Relaxed structures: R-3c LaAlO3(10-14) on P-4m2 InGaSb2(100) [zincblende (110)]

2 cells of LaAlO3(10-14) on 3 of InGaSb2(100), with [20-2-1] along [011]; the film is strained by +3.5% and +1.8% in the plane and −1.1% along its normal. The learned potential PET-MAD placed the film on the substrate, for up to three pairs of terminations. DFT then relaxed up to 6 Å on each side of the interface, with the rest of the substrate held and the rest of the film rigid, and the same atoms of each slab alone.

The strained slab of R-3c LaAlO3(10-14) alone (28 Al, 28 La and 84 O atoms), relaxed in r2SCAN+rVV10:
140
Lattice="4.4447 6.3882 0 -8.8893 6.3882 0 0 0 32" pbc="T T F"
O -2.522 2.249 7.103
O -6.967 5.443 7.103
O -2.006 6.67 7.107
O -6.451 9.864 7.107
La -2.233 4.478 7.997
La -6.678 7.672 7.997
La -0.038 7.69 7.999
La -4.482 10.884 7.999
O -0.08 2.929 8.108
O 2.241 6.044 8.09
O -4.525 6.123 8.108
O -2.203 9.238 8.09
Al -1.322 1.412 8.173
Al 1.255 4.344 8.174
Al -5.767 4.607 8.173
Al -3.19 7.538 8.174
O 0.108 0.451 9.087
O -4.337 3.645 9.086
O -0.114 5.4 9.096
O -4.559 8.595 9.096
O -2.146 1.929 9.681
O 2.018 3.744 9.683
O -6.59 5.123 9.681
O -2.426 6.938 9.683
Al -3.365 2.875 10.714
La -0.041 2.889 10.732
O -2.173 4.413 10.675
Al -7.809 6.069 10.714
La -4.486 6.083 10.732
Al -1.149 6.071 10.71
La 2.201 6.07 10.718
O -6.618 7.607 10.675
O -0.119 7.734 10.694
Al -5.593 9.265 10.71
La -2.244 9.264 10.718
O -4.563 10.928 10.694
O -0.106 0.645 11.869
O -4.551 3.839 11.869
O 0.131 5.248 11.871
O -4.314 8.442 11.871
O -2.447 2.109 12.208
O 2.269 3.485 12.205
O -6.891 5.304 12.208
O -2.175 6.68 12.205
Al -1.149 1.273 13.359
O -0.174 2.972 13.366
Al -5.594 4.467 13.359
La -2.258 4.472 13.357
Al 1.073 4.466 13.359
O 2.32 5.961 13.35
O -4.619 6.166 13.366
La -6.702 7.666 13.357
Al -3.371 7.66 13.359
La -0.04 7.657 13.363
O -2.124 9.155 13.35
La -4.485 10.852 13.363
O 0.097 0.513 14.588
O -4.347 3.707 14.588
O -0.038 5.424 14.591
O -4.483 8.618 14.591
O -2.26 1.908 14.771
O 2.046 3.621 14.767
O -6.704 5.102 14.771
O -2.398 6.815 14.767
Al -3.376 2.863 15.999
La -0.044 2.86 16.003
O -2.129 4.358 15.99
Al -7.82 6.057 15.999
La -4.489 6.054 16.003
Al -1.154 6.058 15.999
La 2.183 6.063 15.997
O -6.573 7.552 15.99
O -0.179 7.757 16.006
Al -5.598 9.252 15.999
La -2.262 9.257 15.997
O -4.623 10.951 16.006
O -0.043 0.627 17.23
O -4.487 3.821 17.23
O 0.093 5.298 17.228
O -4.352 8.492 17.228
O -2.402 2.018 17.406
O 2.181 3.499 17.41
O -6.847 5.212 17.406
O -2.264 6.693 17.41
Al -1.158 1.261 18.639
O -0.183 2.96 18.645
Al -5.603 4.455 18.639
La -2.266 4.46 18.637
Al 1.065 4.454 18.639
O 2.312 5.949 18.63
O -4.627 6.154 18.645
Al -3.38 7.648 18.639
La -0.049 7.645 18.643
La -6.711 7.654 18.637
O -2.133 9.143 18.63
La -4.493 10.839 18.643
O 0.14 0.422 19.785
O -4.305 3.616 19.785
O -0.132 5.435 19.785
O -4.577 8.629 19.785
O -2.201 1.89 20.117
O 2.009 3.669 20.116
O -6.646 5.084 20.117
O -2.435 6.863 20.116
Al -3.383 2.85 21.278
La -0.06 2.859 21.275
O -2.183 4.378 21.291
Al -7.828 6.045 21.278
Al -1.158 6.045 21.282
La 2.185 6.039 21.261
La -4.504 6.053 21.275
O -6.628 7.572 21.291
O -0.135 7.703 21.307
Al -5.602 9.239 21.282
La -2.26 9.233 21.261
O -4.579 10.897 21.307
O -0.151 0.605 22.312
O -4.595 3.799 22.312
O 0.122 5.185 22.309
O -4.323 8.379 22.309
O -2.416 2.07 22.899
O 2.25 3.512 22.891
O -6.861 5.264 22.899
O -2.194 6.706 22.891
Al -0.981 1.126 23.819
Al -5.425 4.32 23.819
Al 0.892 4.577 23.817
Al -3.552 7.771 23.817
O -0.117 2.884 23.899
O 2.236 5.977 23.881
O -4.562 6.078 23.899
O -2.208 9.171 23.881
La -2.254 4.42 23.986
La -6.698 7.614 23.986
La -0.081 7.647 23.988
La -4.526 10.841 23.988
O -4.218 3.482 24.893
O -0.294 5.453 24.886
O -8.663 6.676 24.893
O -4.739 8.647 24.886

The interface (28 Al, 15 Ga, 15 In, 28 La, 84 O and 30 Sb atoms), relaxed in r2SCAN+rVV10:
200
Lattice="4.4447 6.3882 0 -8.8893 6.3882 0 0 0 53.76" pbc="T T F"
Sb -0.003 1.559 6.86
Sb -4.447 7.947 6.86
Sb -0.003 7.947 6.86
Ga -2.225 2.757 7.721
Ga -6.67 9.146 7.721
Ga -2.225 9.146 7.721
In 0.003 0.08 9.293
In -4.442 6.468 9.293
In 0.003 6.468 9.293
Sb -2.223 4.736 9.453
Sb 2.222 4.736 9.453
Sb -2.223 11.124 9.453
Sb 0 1.708 11.621
Ga -2.222 3.194 11.621
Ga 2.222 3.194 11.621
Sb -4.445 8.096 11.621
Sb 0 8.096 11.621
Ga -2.222 9.582 11.621
In 0 0 13.843
Sb -2.222 4.681 13.843
Sb 2.222 4.681 13.843
In -4.445 6.388 13.843
In 0 6.388 13.843
Sb -2.222 11.069 13.843
Sb 0 1.708 16.065
Ga -2.222 3.194 16.065
Ga 2.222 3.194 16.065
Sb -4.445 8.096 16.065
Sb 0 8.096 16.065
Ga -2.222 9.582 16.065
In 0 0 18.288
Sb -2.222 4.681 18.288
Sb 2.222 4.681 18.288
In -4.445 6.388 18.288
In 0 6.388 18.288
Sb -2.222 11.069 18.288
Sb 0 1.708 20.51
Ga -2.222 3.194 20.51
Ga 2.222 3.194 20.51
Sb -4.445 8.096 20.51
Sb 0 8.096 20.51
Ga -2.222 9.582 20.51
Sb 2.223 4.704 22.628
In 0.032 6.415 22.743
Sb -2.264 11.111 22.698
In -0.034 0.069 22.805
Sb -2.184 4.705 22.762
In -4.446 6.394 22.764
Ga 2.067 3.182 24.74
Ga -2.206 9.544 24.83
Sb 0.098 8.26 24.854
Sb -4.528 8.175 24.952
Ga -2.08 3.313 25.053
Sb -0.007 1.609 25.164
Sb 1.923 4.668 26.859
In -4.516 6.21 26.931
In -4.447 12.054 26.912
In -0.037 6.725 27.133
Sb -2.107 10.647 27.209
Sb -2.129 4.81 27.304
O -0.119 8.081 28.885
O -4.37 6.668 29.056
O -4.68 11.812 29.123
O 0.18 3.23 29.215
La -4.412 4.266 29.981
La 2.156 4.304 30.041
La -2.289 7.547 30.007
La -0.033 1.184 30.146
Al -1.039 4.191 30.15
O -4.473 9.126 30.136
O -2.379 2.724 30.236
O 0.06 5.796 30.212
O -6.758 6.032 30.224
Al -5.489 7.45 30.245
Al 0.946 7.527 30.239
Al -3.489 10.854 30.158
O -2.396 5.287 31.1
O -2.098 9.856 31.066
O 2.314 6.654 31.189
O -6.794 8.477 31.197
O -0.039 8.158 31.591
O -0.279 3.574 31.728
O -4.63 6.8 31.667
O -4.379 11.356 31.676
O 0.039 1.057 32.741
O -4.414 4.249 32.664
Al -3.392 5.92 32.717
La -0.051 5.887 32.742
Al 3.284 5.899 32.749
O -2.373 7.588 32.724
La -4.491 9.132 32.743
Al -1.17 9.104 32.715
La -2.304 2.722 32.772
Al 1.043 2.736 32.767
O 2.071 4.381 32.767
La -6.715 5.933 32.76
O -2.122 5.09 33.893
O 2.105 6.871 33.915
O -6.557 8.29 33.916
O -2.337 10.073 33.886
O 0.018 3.333 34.242
O -4.431 6.511 34.216
O -0.223 8.333 34.194
O -4.677 11.514 34.222
La -0.056 1.119 35.383
O -2.418 2.813 35.391
La -4.501 4.313 35.383
Al -1.17 4.307 35.385
La 2.161 4.305 35.389
O 0.077 5.802 35.376
O -6.862 6.007 35.391
Al -5.615 7.502 35.385
La -2.284 7.499 35.389
Al 1.052 7.503 35.385
O -4.368 8.996 35.376
Al -3.393 10.697 35.385
O -2.282 5.265 36.616
O 2.299 6.743 36.614
O -6.726 8.459 36.616
O -2.146 9.937 36.614
O -0.197 3.462 36.792
O -4.641 6.657 36.792
O -0.058 8.137 36.796
O -4.503 11.331 36.796
O 0.073 1.005 38.015
La -2.288 2.701 38.029
Al 1.048 2.705 38.025
O -4.372 4.199 38.015
O 2.023 4.404 38.031
La -6.732 5.896 38.029
Al -3.397 5.899 38.025
La -0.061 5.904 38.023
Al 3.27 5.898 38.025
O -2.422 7.598 38.031
La -4.505 9.098 38.023
Al -1.174 9.092 38.025
O -2.15 5.139 39.254
O 2.159 6.856 39.256
O -6.595 8.334 39.254
O -2.286 10.05 39.256
O -0.063 3.34 39.436
O -4.507 6.534 39.436
O -0.201 8.247 39.432
O -4.646 11.442 39.432
La -0.065 1.107 40.662
O -2.426 2.801 40.671
La -4.51 4.301 40.662
Al -1.178 4.295 40.664
La 2.153 4.293 40.668
O 0.069 5.79 40.655
O -6.871 5.995 40.671
Al -5.623 7.489 40.664
La -2.292 7.487 40.668
Al 1.043 7.49 40.664
O -4.376 8.984 40.655
Al -3.401 10.684 40.664
O -2.376 5.276 41.81
O 2.341 6.652 41.811
O -6.82 8.47 41.81
O -2.103 9.846 41.811
O -0.234 3.51 42.141
O -4.679 6.704 42.141
O 0 8.119 42.143
O -4.445 11.313 42.143
O 0.018 1.025 43.317
La -2.303 2.7 43.301
Al 1.044 2.692 43.308
O -4.426 4.219 43.317
O 2.067 4.35 43.333
La -6.748 5.894 43.301
Al -3.401 5.887 43.308
La -0.059 5.88 43.287
Al 3.263 5.886 43.303
O -2.378 7.544 43.333
La -4.503 9.075 43.287
Al -1.182 9.08 43.303
O -2.121 5.026 44.334
O 2.051 6.834 44.338
O -6.566 8.22 44.334
O -2.394 10.028 44.338
O 0.007 3.353 44.917
O -4.438 6.547 44.917
O -0.215 8.3 44.924
O -4.659 11.494 44.924
Al -1.351 4.418 45.842
Al 1.221 7.355 45.844
Al -5.796 7.613 45.842
Al -3.224 10.549 45.844
O -2.361 2.725 45.925
O -0.007 5.818 45.906
O -6.805 5.92 45.925
O -4.452 9.012 45.906
La -0.052 1.067 46.011
La -4.497 4.261 46.011
La 2.12 4.294 46.013
La -2.325 7.488 46.013
O -2.538 5.294 46.912
O 2.428 6.518 46.918
O -6.982 8.488 46.912
O -2.017 9.712 46.918

The interface (28 Al, 15 Ga, 15 In, 28 La, 84 O and 30 Sb atoms), relaxed in r2SCAN+rVV10:
200
Lattice="4.4447 6.3882 0 -8.8893 6.3882 0 0 0 53.76" pbc="T T F"
Sb -2.229 4.46 6.974
Sb 2.215 4.46 6.974
Sb -2.229 10.848 6.974
In -4.452 5.939 7.724
In -0.007 5.939 7.724
In -4.452 12.327 7.724
Sb 0.003 1.752 9.416
Ga -2.217 3.246 9.356
Ga 2.228 3.246 9.356
Sb -4.441 8.14 9.416
Sb 0.003 8.14 9.416
Ga -2.217 9.634 9.356
In 0 0 11.633
Sb -2.222 4.681 11.633
Sb 2.222 4.681 11.633
In -4.445 6.388 11.633
In 0 6.388 11.633
Sb -2.222 11.069 11.633
Sb 0 1.708 13.856
Ga -2.222 3.194 13.856
Ga 2.222 3.194 13.856
Sb -4.445 8.096 13.856
Sb 0 8.096 13.856
Ga -2.222 9.582 13.856
In 0 0 16.078
Sb -2.222 4.681 16.078
Sb 2.222 4.681 16.078
In -4.445 6.388 16.078
In 0 6.388 16.078
Sb -2.222 11.069 16.078
Sb 0 1.708 18.3
Ga -2.222 3.194 18.3
Ga 2.222 3.194 18.3
Sb -4.445 8.096 18.3
Sb 0 8.096 18.3
Ga -2.222 9.582 18.3
In 0 0 20.523
Sb -2.222 4.681 20.523
Sb 2.222 4.681 20.523
In -4.445 6.388 20.523
In 0 6.388 20.523
Sb -2.222 11.069 20.523
Sb -0.047 1.74 22.735
Sb 0.019 8.12 22.662
Ga -6.662 9.553 22.745
Ga -2.185 9.583 22.712
Ga -2.246 3.262 22.799
Sb -4.396 8.093 22.803
Sb -6.554 4.883 24.763
In -0.154 6.326 24.753
In -4.469 12.683 24.833
Sb 2.132 4.687 24.934
In -4.253 6.489 25.127
Sb -2.217 4.537 25.159
Sb -0.295 8.108 26.851
Ga -2.251 2.422 27.006
Ga -6.697 9.422 27.016
Ga -2.215 10.039 27.053
Sb 0.126 1.248 27.267
Sb -4.289 8.298 27.335
O -6.677 4.829 28.573
O 2.253 3.698 28.813
O -2.434 2.42 28.94
O -2.014 6.561 29.053
La -4.489 10.967 29.819
Al -1.222 1.47 30
La -2.222 4.568 30.015
O 2.276 6.075 30.006
Al -3.231 7.559 29.976
La -6.579 7.71 29.962
La -0.043 7.682 29.957
O -0.119 3.087 30.094
Al 1.196 4.444 30.085
Al -5.703 4.492 30.058
O -4.643 6.122 30.091
O -2.056 9.106 30.137
O -4.517 8.688 31.049
O 0.113 0.562 31.055
O -4.349 3.733 31.142
O -0.033 5.476 31.133
O -6.83 5.167 31.27
O -2.221 1.959 31.447
O 2.099 3.664 31.404
O -2.474 6.866 31.526
O -6.548 7.58 32.546
Al -3.34 2.875 32.618
La -0.026 2.899 32.622
O -2.104 4.399 32.626
Al -7.804 6.075 32.568
La -4.477 6.062 32.632
Al -1.171 6.123 32.64
La 2.2 6.128 32.6
O -0.175 7.795 32.644
Al -5.588 9.323 32.587
La -2.276 9.251 32.588
O -4.628 11.012 32.599
O 0.041 0.617 33.887
O 2.138 3.559 33.947
O -4.399 3.802 33.915
O -6.76 5.183 33.891
O 0.064 5.384 33.897
O -4.389 8.577 33.877
O -2.332 1.988 33.953
O -2.297 6.763 33.994
Al -1.14 1.302 35.247
O -0.165 3.002 35.238
Al -5.585 4.496 35.247
Al 1.082 4.497 35.247
O -4.61 6.196 35.238
Al -3.363 7.691 35.247
La -0.032 7.685 35.245
La -4.476 10.879 35.245
La -2.249 4.5 35.251
O 2.329 5.991 35.254
La -6.694 7.694 35.251
O -2.115 9.185 35.254
O -2.387 2.062 36.476
O 2.193 3.539 36.478
O -6.831 5.256 36.476
O -2.251 6.733 36.478
O -0.03 0.667 36.658
O -4.475 3.861 36.658
O 0.108 5.342 36.654
O -4.336 8.536 36.654
Al -3.359 2.906 37.887
La -0.028 2.9 37.885
O -2.111 4.4 37.894
Al -7.803 6.1 37.887
La -4.472 6.094 37.885
Al -1.136 6.099 37.887
La 2.199 6.103 37.891
O -6.556 7.594 37.894
O -0.161 7.799 37.878
Al -5.581 9.293 37.887
La -2.245 9.297 37.891
O -4.606 10.993 37.878
O -2.247 1.948 39.118
O 2.062 3.665 39.116
O -6.692 5.142 39.118
O -2.383 6.859 39.116
O 0.113 0.557 39.294
O -4.332 3.751 39.294
O -0.026 5.464 39.298
O -4.47 8.659 39.298
Al -1.132 1.314 40.527
O -0.157 3.014 40.518
Al -5.576 4.508 40.527
La -2.241 4.512 40.531
Al 1.09 4.509 40.527
O 2.338 6.003 40.533
O -4.601 6.208 40.518
La -6.686 7.706 40.531
Al -3.355 7.703 40.527
La -0.023 7.697 40.525
O -2.107 9.198 40.533
La -4.468 10.891 40.525
O 0.098 0.576 41.777
O -4.347 3.77 41.777
O -0.016 5.442 41.775
O -4.46 8.636 41.775
O -2.265 1.995 41.907
O 2.095 3.645 41.906
O -6.71 5.189 41.907
O -2.349 6.839 41.906
Al -3.378 2.925 43.169
La -0.023 2.913 43.169
O -2.131 4.414 43.187
Al -7.822 6.119 43.169
La -4.467 6.107 43.169
Al -1.117 6.092 43.174
La 2.204 6.108 43.157
O -6.575 7.608 43.187
O -0.141 7.784 43.184
Al -5.561 9.286 43.174
La -2.24 9.302 43.157
O -4.585 10.978 43.184
O -0.094 0.668 44.256
O -4.539 3.862 44.256
O 0.143 5.288 44.254
O -4.302 8.483 44.254
O 2.235 3.572 44.736
O -2.21 6.766 44.736
O -2.385 2.09 44.754
O -6.83 5.284 44.754
Al -0.954 1.175 45.736
Al -5.399 4.369 45.736
Al 0.902 4.644 45.734
Al -3.543 7.838 45.734
O -0.111 2.956 45.815
O 2.273 6.02 45.807
O -4.556 6.15 45.815
O -2.172 9.214 45.807
La -2.242 4.47 45.873
La -6.687 7.664 45.873
La -0.065 7.695 45.877
La -4.509 10.889 45.877
O -4.177 3.537 46.807
O -0.292 5.528 46.801
O -8.621 6.731 46.807
O -4.737 8.722 46.801

The strained slab of R-3c LaAlO3(10-14) alone (28 Al, 28 La and 84 O atoms), relaxed in r2SCAN+rVV10:
140
Lattice="4.4447 6.3882 0 -8.8893 6.3882 0 0 0 32" pbc="T T F"
O -2.529 2.292 7.076
O -6.974 5.486 7.076
O -1.98 6.692 7.082
O -6.425 9.886 7.081
La -2.21 4.52 7.998
La -6.655 7.715 7.998
La -0.025 7.739 7.999
La -4.469 10.932 7.999
Al -1.317 1.459 8.144
O -0.086 2.988 8.075
Al 1.276 4.373 8.147
Al -5.762 4.653 8.144
O 2.28 6.07 8.068
O -4.531 6.183 8.075
Al -3.169 7.567 8.147
O -2.165 9.264 8.068
O 0.116 0.534 9.123
O -4.329 3.729 9.123
O -0.064 5.442 9.133
O -4.508 8.637 9.133
O -2.166 1.965 9.624
O 2.034 3.738 9.628
O -6.611 5.158 9.624
O -2.411 6.931 9.628
Al -3.332 2.897 10.713
La -0.025 2.913 10.728
O -2.127 4.428 10.689
Al -7.777 6.091 10.713
La -4.47 6.106 10.727
Al -1.154 6.123 10.709
La 2.203 6.109 10.713
O -6.572 7.622 10.688
O -0.137 7.798 10.684
Al -5.599 9.317 10.709
La -2.242 9.302 10.714
O -4.582 10.992 10.685
O 0 0.635 11.97
O -4.445 3.828 11.97
O 0.083 5.373 11.967
O -4.362 8.567 11.968
O -2.366 2.044 12.101
O 2.187 3.572 12.105
O -6.81 5.238 12.1
O -2.257 6.766 12.105
Al -1.135 1.314 13.36
O -0.161 3.015 13.351
Al -5.58 4.508 13.36
La -2.245 4.512 13.364
Al 1.086 4.509 13.36
O 2.334 6.004 13.367
O -4.605 6.209 13.351
La -6.689 7.706 13.364
Al -3.358 7.704 13.36
La -0.027 7.698 13.358
O -2.111 9.198 13.367
La -4.472 10.892 13.358
O -2.382 2.074 14.589
O 2.198 3.552 14.592
O -6.827 5.268 14.589
O -2.247 6.746 14.592
O -0.025 0.68 14.771
O -4.47 3.874 14.771
O 0.113 5.354 14.768
O -4.331 8.549 14.768
Al -3.354 2.918 16
La -0.023 2.913 15.998
O -2.106 4.413 16.007
Al -7.799 6.112 16
La -4.468 6.107 15.998
Al -1.131 6.112 16
La 2.204 6.115 16.004
O -6.551 7.607 16.007
O -0.156 7.812 15.991
Al -5.576 9.306 16
La -2.24 9.309 16.004
O -4.601 11.006 15.991
O -2.242 1.96 17.231
O 2.067 3.677 17.229
O -6.687 5.155 17.231
O -2.378 6.871 17.229
O 0.117 0.569 17.407
O -4.327 3.763 17.407
O -0.021 5.477 17.411
O -4.466 8.671 17.411
Al -1.127 1.326 18.64
O -0.152 3.027 18.631
Al -5.572 4.521 18.64
La -2.236 4.524 18.644
Al 1.095 4.522 18.64
O 2.342 6.016 18.647
O -4.597 6.221 18.631
La -6.681 7.718 18.644
Al -3.35 7.716 18.64
La -0.019 7.71 18.638
O -2.102 9.21 18.647
La -4.463 10.904 18.638
O 0.103 0.589 19.89
O -4.342 3.783 19.89
O -0.011 5.455 19.888
O -4.455 8.649 19.888
O -2.261 2.007 20.02
O 2.1 3.658 20.02
O -6.705 5.201 20.02
O -2.345 6.852 20.02
Al -3.373 2.938 21.282
La -0.018 2.925 21.282
O -2.126 4.426 21.3
Al -7.817 6.132 21.282
La -4.463 6.119 21.282
Al -1.112 6.105 21.288
La 2.209 6.12 21.27
O -6.571 7.62 21.3
O -0.136 7.796 21.297
Al -5.556 9.299 21.288
La -2.236 9.314 21.27
O -4.581 10.99 21.297
O -0.089 0.681 22.369
O -4.534 3.875 22.369
O 0.147 5.301 22.367
O -4.297 8.495 22.367
O 2.239 3.584 22.849
O -2.205 6.778 22.849
O -2.381 2.103 22.867
O -6.825 5.297 22.867
Al -0.949 1.187 23.849
Al -5.394 4.381 23.849
Al 0.906 4.657 23.847
Al -3.538 7.851 23.847
O -0.107 2.969 23.928
O 2.277 6.032 23.92
O -4.551 6.163 23.928
O -2.167 9.226 23.92
La -2.237 4.482 23.986
La -6.682 7.676 23.986
La -0.06 7.707 23.99
La -4.505 10.901 23.99
O -4.172 3.549 24.92
O -0.287 5.54 24.914
O -8.617 6.743 24.92
O -4.732 8.735 24.914
